Relaxed crystal structures

Ca2LuSbO6 (P21/c), relaxed in r2SCAN:
{"group": "P2_1/n", "cell": {"a": 5.563, "b": 5.754, "c": 7.99, "beta": 89.87}, "sites": [["Ca", "4e", 0.9857, 0.0523, 0.2507], ["Lu", "2b", 0.5, 0, 0], ["Sb", "2c", 0, 0.5, 0], ["O", "4e", 0.1064, 0.458, 0.2363], ["O", "4e", 0.7115, 0.3108, 0.0531], ["O", "4e", 0.1838, 0.2137, 0.9408]]}

Cs2CaHfO4 (P21/m), relaxed in r2SCAN:
{"group": "P2_1/m", "cell": {"a": 6.337, "b": 6.349, "c": 8.627, "beta": 92.43}, "sites": [["Hf", "2e", 0.3015, 0.25, 0.2396], ["Ca", "2e", 0.8731, 0.25, 0.0241], ["Cs", "2e", 0.6706, 0.75, 0.2068], ["Cs", "2e", 0.8037, 0.25, 0.511], ["O", "2e", 0.5921, 0.25, 0.1693], ["O", "4f", 0.1312, 0.0171, 0.1516], ["O", "2e", 0.2966, 0.25, 0.4621]]}

CaLuO(BO3) (P21/m), relaxed in r2SCAN:
{"group": "P2_1/m", "cell": {"a": 8.182, "b": 3.401, "c": 6.641, "beta": 106.5}, "sites": [["Lu", "2e", 0.0235, 0.25, 0.2317], ["Ca", "2e", 0.383, 0.25, 0.1556], ["B", "2e", 0.7209, 0.75, 0.3572], ["O", "2e", 0.2897, 0.25, 0.444], ["O", "2e", 0.8859, 0.75, 0.3297], ["O", "2e", 0.5816, 0.75, 0.1844], ["O", "2e", 0.1449, 0.75, 0.0902]]}

CaLuReO6 (P2), relaxed in r2SCAN:
{"group": "P2", "cell": {"a": 4.514, "b": 4.514, "c": 7.2, "beta": 110.03}, "sites": [["Lu", "1a", 0, 0, 0], ["Ca", "1c", 0.5, 0.5045, 0], ["Re", "1d", 0.5, 0.2509, 0.5], ["O", "1c", 0.5, 0.0038, 0], ["O", "1a", 0, 0.5075, 0], ["O", "2e", 0.2066, 0.0313, 0.3388], ["O", "2e", 0.6591, 0.4712, 0.3639]]}
